Relaxed structures from a DFT study of interstitial H in amorphous In-Ga-Zn oxide (In:Ga:Zn = 3:1:1)

They can include metastable forms and reference structures, such as a clean host or a free molecule. Learned potentials proposed many of the starting structures, and made any amorphous part.

A periodic cell (Ga14HIn42O98Zn14, charge -1), relaxed in r2SCAN:
169
Lattice="13.0071 0 0 0 13.0071 0 0 0 13.0071" pbc="T T T"
O 3.656 11.283 0.137
O 3.199 5.78 0.177
O 8.032 8.32 0.306
O 6.514 10.664 0.306
O 10.32 5.663 0.524
H 4.721 8.569 0.503
Zn 11.539 10.279 0.622
Ga 5.04 6.072 0.742
Ga 1.784 6.858 0.69
Ga 11.603 7.018 0.682
Zn 8.412 10.337 0.708
O 8.927 0.558 0.761
Ga 8.105 2.143 0.837
O 6.94 5.502 0.809
In 3.284 3.42 0.924
In 1.903 10.309 0.933
In 12.556 2.356 0.985
O 1.189 3.715 0.971
O 1.561 12.563 1.217
Ga 3.23 0.351 1.307
Ga 5.082 10.984 1.337
O 6.342 2.173 1.46
O 12.052 8.643 1.543
O 4.586 4.645 2.066
In 7.555 7.208 2.068
O 11.601 11.716 2.064
O 8.707 3.268 2.232
O 4.742 12.644 2.189
Zn 10.029 12.972 2.186
O 5.324 7.193 2.28
O 11.745 3.659 2.361
In 6.639 4.091 2.379
O 8.915 11.182 2.396
O 3.402 1.918 2.538
In 10.05 5.01 2.508
O 1.793 6.704 2.495
O 11.972 6.338 2.675
In 0.475 4.933 2.809
O 9.472 7.037 2.814
O 1.169 10.098 2.818
O 4.325 10.106 2.758
O 0.278 1.524 3.028
In 0.42 12.149 3.116
In 5.521 1.34 3.235
Ga 12.235 8.062 3.298
In 3.569 5.947 3.413
O 7.477 8.963 3.508
Zn 10.566 10.882 3.547
O 7.379 5.62 3.605
O 10.32 1.081 3.769
Ga 2.006 1.705 3.77
O 2.165 4.244 3.774
O 2.244 12.859 3.854
In 5.424 8.69 3.963
In 7.59 11.209 4.015
O 7.244 0.329 4.063
In 8.634 2.325 4.236
In 11.819 2.611 4.221
Zn 2.078 9.012 4.172
O 11.002 9.15 4.218
O 6.531 2.995 4.29
In 3.898 11.67 4.312
O 9.999 4.035 4.48
O 3.588 7.833 4.497
In 9.195 8.088 4.574
O 12.208 11.724 4.811
O 0.333 8.116 4.854
O 12.642 4.535 5.023
O 5.752 10.638 5.035
O 4.711 0.581 5.133
O 4.352 5.267 5.228
O 9.321 11.488 5.152
In 6.419 5.111 5.318
O 2.604 10.466 5.363
Zn 10.787 12.976 5.47
O 1.879 2.138 5.55
Ga 10.947 5.106 5.682
O 10.456 6.868 5.777
O 6.165 7.377 5.752
In 12.439 9.926 5.773
In 1.95 4.331 5.86
In 6.772 0.77 6.138
O 11.808 1.702 6.096
O 8.66 1.672 6.234
O 8.601 8.966 6.443
In 3.998 7.009 6.464
O 1.99 6.319 6.558
In 3.585 1.479 6.698
Ga 0.587 7.406 6.808
O 7.08 4.297 7.043
Zn 5.493 10.635 7.005
Zn 0.362 1.901 7.193
O 3.534 3.604 7.233
Ga 7.244 7.873 7.154
In 9.094 11.12 7.216
O 10.46 4.41 7.332
O 0.72 9.163 7.264
O 11.008 9.974 7.303
In 2.397 10.464 7.416
O 7.015 12.055 7.362
O 10.52 12.745 7.505
In 10.263 1.922 7.624
O 0.772 3.939 7.628
O 3.725 8.801 7.623
O 5.518 1.623 7.658
In 10.289 7.936 7.658
O 4.073 11.869 7.678
O 0.873 11.908 7.899
O 12.261 6.814 8.018
O 8.45 6.82 8.06
O 2.042 1.481 8.194
In 5.406 3.969 8.25
O 5.114 6.202 8.158
O 6.337 9.156 8.186
Zn 11.984 11.612 8.216
In 12.079 4.56 8.614
In 8.468 4.819 8.597
O 12.038 2.337 8.877
In 5.599 12.924 8.948
In 2.244 3.426 9.012
O 9.303 2.978 9.131
In 4.725 7.906 9.246
O 8.802 10.744 9.264
In 1.847 12.899 9.488
Ga 7.193 10.041 9.631
O 10.304 8.357 9.738
O 6.87 4.027 9.838
O 4.148 3.424 9.876
O 11.933 11.084 10.083
O 3.043 6.841 10.162
O 5.926 11.233 10.15
O 3.848 0.201 10.296
O 2.111 10.957 10.342
In 12.097 7.413 10.357
In 8.207 2.017 10.531
O 11.86 5.368 10.491
O 0.772 8.595 10.502
Zn 10.233 10.303 10.495
O 6.416 1.074 10.573
O 7.28 8.587 10.74
O 9.879 0.751 10.777
In 11.778 1.617 10.84
Ga 0.412 10.384 10.808
O 1.782 4.227 10.854
O 8.854 5.637 10.942
O 4.192 9.126 10.882
O 0.622 0.643 10.954
Ga 2.502 8.278 11.135
In 4.077 11.235 11.108
In 3.71 5.154 11.172
In 4.694 1.945 11.345
In 9.075 7.642 11.501
In 6.997 4.841 11.769
Zn 10.34 4.659 11.872
O 5.496 6.436 11.855
Zn 0.286 4.602 11.959
O 11.049 7.957 12.148
O 11.79 3.302 12.152
O 8.262 3.146 12.303
O 4.9 3.794 12.399
In 6.033 8.665 12.394
Zn 10.004 12.742 12.387
O 9.961 10.782 12.471
O 0.25 10.738 12.628
Zn 0.439 12.739 12.636
O 3.376 1.518 12.909
O 0.211 6.313 12.936
O 11.799 0.696 13.004
O 2.24 8.483 12.957

A periodic cell (Ga14HIn42O98Zn14, charge -1), relaxed in HSE06:
169
Lattice="13.0071 0 0 0 13.0071 0 0 0 13.0071" pbc="T T T"
O 11.841 0.727 -0.001
O 3.675 11.275 0.122
O 3.214 5.789 0.178
O 8.045 8.302 0.322
O 6.534 10.661 0.322
H 4.693 8.62 0.432
O 10.355 5.657 0.546
Zn 11.551 10.289 0.634
Ga 5.058 6.06 0.741
Ga 1.805 6.866 0.689
Ga 11.621 7.017 0.672
Zn 8.423 10.345 0.717
O 8.949 0.581 0.772
Ga 8.098 2.147 0.849
O 6.951 5.473 0.817
In 3.299 3.414 0.93
In 1.921 10.33 0.899
In 12.573 2.374 0.992
O 1.211 3.703 0.997
O 1.578 12.573 1.203
Ga 3.236 0.368 1.312
Ga 5.093 10.997 1.326
O 6.346 2.167 1.492
O 12.01 8.632 1.557
O 4.583 4.653 2.072
In 7.562 7.186 2.071
O 11.594 11.723 2.077
O 8.707 3.273 2.24
O 5.356 7.22 2.232
O 4.742 12.655 2.18
Zn 10.006 12.975 2.221
O 11.763 3.651 2.376
In 6.633 4.084 2.389
O 8.905 11.188 2.42
O 3.392 1.919 2.549
In 10.07 4.995 2.51
O 1.802 6.702 2.486
O 11.979 6.32 2.691
In 0.486 4.935 2.794
O 1.2 10.114 2.774
O 4.372 10.126 2.761
O 9.452 6.988 2.855
O 0.271 1.517 3.043
In 0.422 12.128 3.101
In 5.528 1.327 3.249
Ga 12.198 8.039 3.305
In 3.557 5.941 3.409
O 7.488 8.946 3.523
Zn 10.56 10.865 3.549
O 7.332 5.615 3.609
O 10.31 1.093 3.792
Ga 1.998 1.67 3.773
O 2.147 4.291 3.799
O 2.236 12.835 3.846
In 5.436 8.688 3.945
In 7.594 11.2 4.039
O 7.226 0.306 4.089
Zn 2.077 9.015 4.146
In 11.82 2.608 4.232
O 10.968 9.127 4.22
In 8.632 2.34 4.251
O 6.537 2.98 4.287
In 3.911 11.669 4.298
O 9.999 4.031 4.483
O 3.605 7.831 4.461
In 9.173 8.066 4.591
O 0.319 8.136 4.832
O 12.213 11.697 4.801
O 5.765 10.632 5.032
O 4.688 0.58 5.13
O 12.62 4.514 5.053
O 4.349 5.279 5.215
O 9.319 11.474 5.169
In 6.396 5.119 5.317
O 2.639 10.457 5.338
O 1.886 2.154 5.539
Zn 10.8 12.963 5.469
Ga 10.931 5.099 5.693
O 10.44 6.859 5.79
O 6.161 7.378 5.756
In 12.399 9.902 5.759
In 1.905 4.341 5.866
In 6.772 0.766 6.147
O 11.803 1.703 6.107
O 8.652 1.67 6.232
In 3.985 7.01 6.431
O 1.972 6.328 6.53
O 8.589 8.945 6.461
In 3.593 1.543 6.676
Ga 0.586 7.421 6.808
O 7.037 4.295 7.029
Zn 5.521 10.644 6.998
Zn 0.355 1.917 7.209
O 3.523 3.635 7.236
Ga 7.225 7.862 7.17
O 0.713 9.18 7.226
In 9.101 11.114 7.223
O 10.998 9.954 7.298
O 10.445 4.431 7.356
In 2.402 10.46 7.373
O 7.022 12.061 7.365
O 10.531 12.729 7.504
O 5.497 1.598 7.639
In 10.254 1.888 7.626
O 3.669 8.762 7.599
O 0.774 3.942 7.654
In 10.262 7.925 7.66
O 4.087 11.798 7.724
O 0.899 11.89 7.915
O 12.259 6.829 8.009
O 5.087 6.223 8.135
O 8.434 6.795 8.057
O 2.054 1.487 8.185
O 6.315 9.141 8.206
Zn 12.003 11.582 8.216
In 5.386 4.028 8.262
In 12.074 4.569 8.606
In 8.445 4.789 8.552
O 12.001 2.362 8.885
In 5.583 12.921 8.943
In 2.256 3.423 9.015
O 9.209 2.921 9.069
In 4.667 7.912 9.213
O 8.788 10.734 9.253
In 1.867 12.897 9.478
Ga 7.177 10.043 9.637
O 10.296 8.347 9.732
O 6.853 4.119 9.823
O 4.154 3.433 9.873
O 11.933 11.054 10.078
O 3.046 6.827 10.187
O 5.936 11.253 10.167
O 3.852 0.202 10.295
In 12.093 7.432 10.326
O 2.098 10.995 10.4
O 6.407 1.105 10.536
In 8.222 1.982 10.546
O 11.897 5.39 10.472
O 0.771 8.598 10.498
Zn 10.219 10.312 10.492
O 9.911 0.771 10.799
In 11.801 1.637 10.847
O 7.316 8.623 10.776
O 4.164 9.134 10.832
Ga 0.412 10.385 10.816
O 0.617 0.64 10.919
O 1.805 4.214 10.851
O 8.877 5.642 10.987
Ga 2.5 8.278 11.132
In 4.08 11.229 11.094
In 3.72 5.15 11.189
In 4.695 1.951 11.336
In 9.084 7.642 11.509
In 7.021 4.851 11.768
Zn 0.31 4.621 11.938
Zn 10.394 4.705 11.872
O 5.517 6.427 11.876
O 11.819 3.317 12.147
O 11.061 7.93 12.128
O 8.203 3.111 12.294
O 4.88 3.787 12.402
In 6.068 8.661 12.413
Zn 10.038 12.762 12.413
O 9.969 10.793 12.479
O 0.248 10.746 12.633
Zn 0.464 12.751 12.616
O 3.402 1.524 12.914
O 2.231 8.492 12.947
O 0.231 6.303 12.961

A periodic cell (Ga14HIn42O98Zn14, charge -1), relaxed in r2SCAN:
169
Lattice="13.0071 0 0 0 13.0071 0 0 0 13.0071" pbc="T T T"
O 3.175 5.792 0.011
O 2.288 8.497 0.003
O 8.127 8.3 0.227
O 6.344 10.49 0.2
O 11.713 0.726 0.286
O 3.632 11.301 0.256
Zn 8.304 10.315 0.411
O 10.353 5.688 0.456
Ga 5.016 5.95 0.516
Ga 11.645 7.035 0.611
Zn 11.457 10.268 0.59
O 6.943 5.438 0.719
Ga 1.826 6.835 0.685
O 8.9 0.494 0.913
Ga 8.068 2.106 0.858
In 3.284 3.394 0.895
In 1.828 10.305 0.94
In 12.701 2.423 0.966
O 1.241 3.801 0.964
O 5.4 7.651 1.224
Ga 3.253 0.289 1.317
O 1.534 12.56 1.262
Ga 5.079 10.94 1.416
O 6.299 2.203 1.467
O 12.039 8.662 1.489
In 7.464 7.206 1.935
Zn 10.546 0.336 1.962
O 4.515 4.737 1.979
O 11.559 11.655 2.098
O 8.661 3.312 2.213
O 4.796 12.624 2.24
O 11.816 3.668 2.347
In 6.591 4.154 2.35
In 10.127 4.94 2.404
O 8.644 10.767 2.365
O 3.421 1.904 2.543
O 1.839 6.662 2.494
O 11.937 6.387 2.636
H 8.307 9.863 2.652
In 0.474 4.994 2.896
O 4.419 10.048 2.854
O 1.16 10.064 2.854
O 0.327 1.518 3.046
O 9.133 6.647 3.014
Ga 12.271 8.117 3.241
In 0.455 12.132 3.156
In 5.496 1.41 3.26
O 6.372 6.002 3.439
In 3.575 5.839 3.483
O 7.504 8.823 3.464
Zn 10.515 10.947 3.544
O 10.405 1.134 3.728
Ga 2.045 1.696 3.807
O 2.162 4.173 3.801
O 2.291 12.833 3.89
O 7.297 0.519 4.063
In 5.525 8.695 4.121
O 10.949 9.148 4.124
In 7.544 11.463 4.116
In 8.675 2.35 4.204
In 11.884 2.641 4.229
Zn 2.149 8.966 4.157
O 6.57 3.154 4.26
In 3.957 11.67 4.347
O 10.005 4.047 4.446
O 3.688 7.758 4.435
In 9.207 8.017 4.565
O 0.345 8.12 4.799
O 12.247 11.724 4.83
O 12.639 4.57 4.99
O 5.838 10.652 5.088
O 9.362 11.551 5.084
O 4.796 0.589 5.151
In 6.349 5.151 5.319
O 4.249 5.211 5.371
O 2.752 10.365 5.381
Zn 10.858 0.004 5.455
O 1.942 2.07 5.602
Ga 10.948 5.112 5.648
In 12.422 9.887 5.725
O 10.517 6.888 5.772
In 2.141 4.281 5.91
O 6.136 7.399 5.859
O 11.859 1.7 6.085
In 6.825 0.877 6.207
O 8.728 1.716 6.216
O 8.621 8.985 6.412
O 1.99 6.322 6.51
In 3.977 7.033 6.547
In 3.601 1.278 6.789
Ga 0.587 7.391 6.782
O 7.097 4.327 7.008
Zn 5.552 10.707 7.056
Zn 0.424 1.89 7.163
Ga 7.289 7.915 7.188
O 0.733 9.153 7.206
In 9.124 11.139 7.199
O 3.584 3.448 7.285
O 10.497 4.414 7.31
O 11.019 9.984 7.274
O 7.083 12.092 7.337
In 2.428 10.439 7.422
O 10.564 12.743 7.486
In 10.323 1.934 7.606
O 0.842 3.92 7.593
In 10.315 7.941 7.639
O 4.086 11.983 7.613
O 5.574 1.625 7.732
O 3.739 8.798 7.747
O 8.483 6.821 8.05
O 12.288 6.813 8.022
O 0.94 11.827 8.027
In 5.433 3.922 8.244
O 5.05 6.136 8.229
O 6.353 9.186 8.192
Zn 12.026 11.591 8.199
O 2.019 1.384 8.26
In 8.526 4.799 8.549
In 12.15 4.573 8.569
O 12.099 2.349 8.85
In 2.263 3.32 9.017
In 5.629 12.93 9.006
O 9.386 2.971 9.137
In 4.807 7.868 9.344
O 8.813 10.764 9.259
Ga 7.224 10.028 9.648
In 1.851 12.857 9.63
O 10.332 8.368 9.701
O 6.934 3.926 9.793
O 4.178 3.372 9.897
O 3.021 6.912 10.148
O 11.954 11.097 10.081
O 5.921 11.201 10.129
In 12.138 7.417 10.312
O 3.875 0.166 10.358
Zn 10.26 10.302 10.45
In 8.206 2.028 10.486
O 11.894 5.366 10.464
O 0.785 8.618 10.533
O 2.168 10.92 10.524
O 6.454 1.018 10.666
O 7.287 8.533 10.695
O 9.895 0.765 10.803
In 11.767 1.653 10.786
O 1.772 4.206 10.795
Ga 0.412 10.395 10.844
O 8.897 5.592 10.873
In 3.685 5.15 11.041
O 0.547 0.616 11.061
O 4.304 9.075 11.095
Ga 2.514 8.316 11.176
In 4.162 11.222 11.24
In 4.733 1.938 11.39
In 9.113 7.606 11.416
O 5.534 6.386 11.63
In 7.054 4.792 11.697
Zn 10.402 4.658 11.811
Zn 0.31 4.642 11.911
O 11.845 3.284 12.137
O 11.078 7.986 12.093
O 8.265 3.078 12.307
O 4.889 3.839 12.405
In 6.022 8.491 12.388
O 9.91 10.82 12.427
Zn 9.854 12.775 12.392
O 0.175 10.752 12.659
Zn 0.315 12.74 12.745
O 3.393 1.48 12.928
O 0.248 6.342 12.901

A periodic cell (Ga14HIn42O98Zn14, charge -1), relaxed in HSE06:
169
Lattice="13.0071 0 0 0 13.0071 0 0 0 13.0071" pbc="T T T"
O 3.186 5.81 0.02
O 2.272 8.496 0.006
O 8.136 8.272 0.228
O 6.348 10.465 0.204
O 3.646 11.278 0.239
O 11.751 0.761 0.319
Zn 8.306 10.281 0.433
O 10.383 5.668 0.47
Ga 5.026 5.938 0.52
Ga 11.652 7.029 0.601
Zn 11.467 10.279 0.596
O 6.941 5.413 0.722
Ga 1.83 6.832 0.696
O 8.916 0.511 0.915
Ga 8.06 2.107 0.866
In 3.293 3.39 0.92
In 1.846 10.319 0.916
In 12.709 2.462 0.968
O 1.263 3.796 1.009
O 5.424 7.636 1.211
Ga 3.254 0.308 1.335
O 1.551 12.564 1.258
Ga 5.086 10.948 1.403
O 6.302 2.195 1.495
O 12.002 8.651 1.493
In 7.474 7.181 1.929
Zn 10.566 0.36 1.964
O 4.514 4.745 1.997
O 11.549 11.657 2.106
O 8.66 3.31 2.215
O 4.796 12.634 2.227
O 11.818 3.668 2.363
In 6.59 4.141 2.354
In 10.128 4.934 2.409
O 8.594 10.744 2.406
O 1.833 6.655 2.498
O 3.415 1.904 2.569
O 11.945 6.374 2.64
H 8.239 9.846 2.697
O 1.19 10.082 2.819
In 0.469 4.994 2.922
O 4.458 10.071 2.858
O 9.158 6.654 2.992
O 0.324 1.517 3.073
In 0.458 12.114 3.145
Ga 12.236 8.097 3.239
In 5.494 1.409 3.277
O 6.435 5.961 3.442
In 3.553 5.841 3.483
O 7.494 8.774 3.455
Zn 10.493 10.927 3.532
O 10.403 1.143 3.737
Ga 2.036 1.663 3.825
O 2.148 4.213 3.839
O 2.286 12.812 3.889
O 7.29 0.532 4.084
In 5.53 8.717 4.127
Zn 2.148 8.975 4.142
O 10.922 9.131 4.121
In 7.555 11.5 4.144
In 8.673 2.353 4.206
In 11.877 2.639 4.236
O 6.565 3.143 4.261
In 3.969 11.674 4.334
O 9.987 4.046 4.444
O 3.705 7.759 4.407
In 9.185 7.998 4.561
O 0.331 8.138 4.774
O 12.261 11.701 4.818
O 12.604 4.558 4.996
O 5.864 10.664 5.079
O 9.369 11.549 5.093
O 4.789 0.584 5.153
In 6.332 5.138 5.309
O 4.248 5.223 5.361
O 2.8 10.355 5.367
Zn 10.886 13 5.449
O 1.969 2.075 5.61
Ga 10.923 5.11 5.646
In 12.383 9.867 5.705
O 10.486 6.881 5.772
In 2.167 4.288 5.928
O 6.127 7.404 5.851
O 11.862 1.702 6.091
In 6.833 0.894 6.225
O 8.728 1.723 6.211
O 8.608 8.968 6.411
O 1.99 6.335 6.49
In 3.977 7.045 6.52
In 3.612 1.288 6.794
Ga 0.596 7.407 6.778
O 7.064 4.335 7.001
Zn 5.58 10.741 7.047
Zn 0.435 1.914 7.162
Ga 7.269 7.911 7.191
O 0.73 9.174 7.16
In 9.134 11.139 7.201
O 3.595 3.457 7.297
O 10.491 4.441 7.323
O 11.008 9.966 7.262
O 7.101 12.108 7.33
In 2.43 10.447 7.387
O 10.58 12.729 7.483
In 10.325 1.904 7.601
O 0.862 3.93 7.606
In 10.289 7.931 7.629
O 4.094 11.98 7.619
O 5.567 1.618 7.729
O 3.688 8.778 7.738
O 8.465 6.808 8.043
O 12.291 6.83 8.001
O 0.963 11.818 8.038
O 5.033 6.158 8.211
O 6.329 9.177 8.199
Zn 12.045 11.56 8.198
O 2.031 1.391 8.268
In 5.428 3.957 8.261
In 12.156 4.587 8.543
In 8.513 4.782 8.509
O 12.073 2.378 8.851
In 2.282 3.32 9.02
In 5.61 12.94 9.014
O 9.312 2.928 9.069
O 8.799 10.754 9.246
In 4.749 7.874 9.317
Ga 7.206 10.029 9.644
In 1.858 12.857 9.629
O 10.326 8.356 9.686
O 6.937 3.974 9.79
O 4.189 3.383 9.905
O 11.957 11.054 10.072
O 5.915 11.214 10.128
O 3.02 6.892 10.173
In 12.134 7.435 10.281
O 3.871 0.165 10.369
O 11.927 5.386 10.431
Zn 10.247 10.301 10.441
In 8.2 2.034 10.487
O 0.788 8.613 10.538
O 2.162 10.939 10.546
O 6.44 1.047 10.646
O 7.314 8.564 10.721
O 9.908 0.807 10.829
In 11.781 1.672 10.781
O 1.795 4.188 10.796
O 8.916 5.598 10.896
Ga 0.419 10.389 10.851
O 0.526 0.597 11.038
In 3.689 5.141 11.068
O 4.3 9.062 11.081
Ga 2.512 8.297 11.191
In 4.155 11.209 11.227
In 4.725 1.943 11.397
In 9.116 7.608 11.411
O 5.546 6.367 11.641
In 7.08 4.809 11.695
Zn 10.447 4.697 11.803
Zn 0.324 4.668 11.874
O 11.874 3.297 12.12
O 11.083 7.951 12.069
O 8.212 3.059 12.303
O 4.855 3.829 12.425
In 6.03 8.476 12.383
O 9.902 10.822 12.433
Zn 9.837 12.777 12.39
O 0.18 10.759 12.661
Zn 0.323 12.753 12.746
O 3.409 1.487 12.946
O 0.259 6.334 12.911
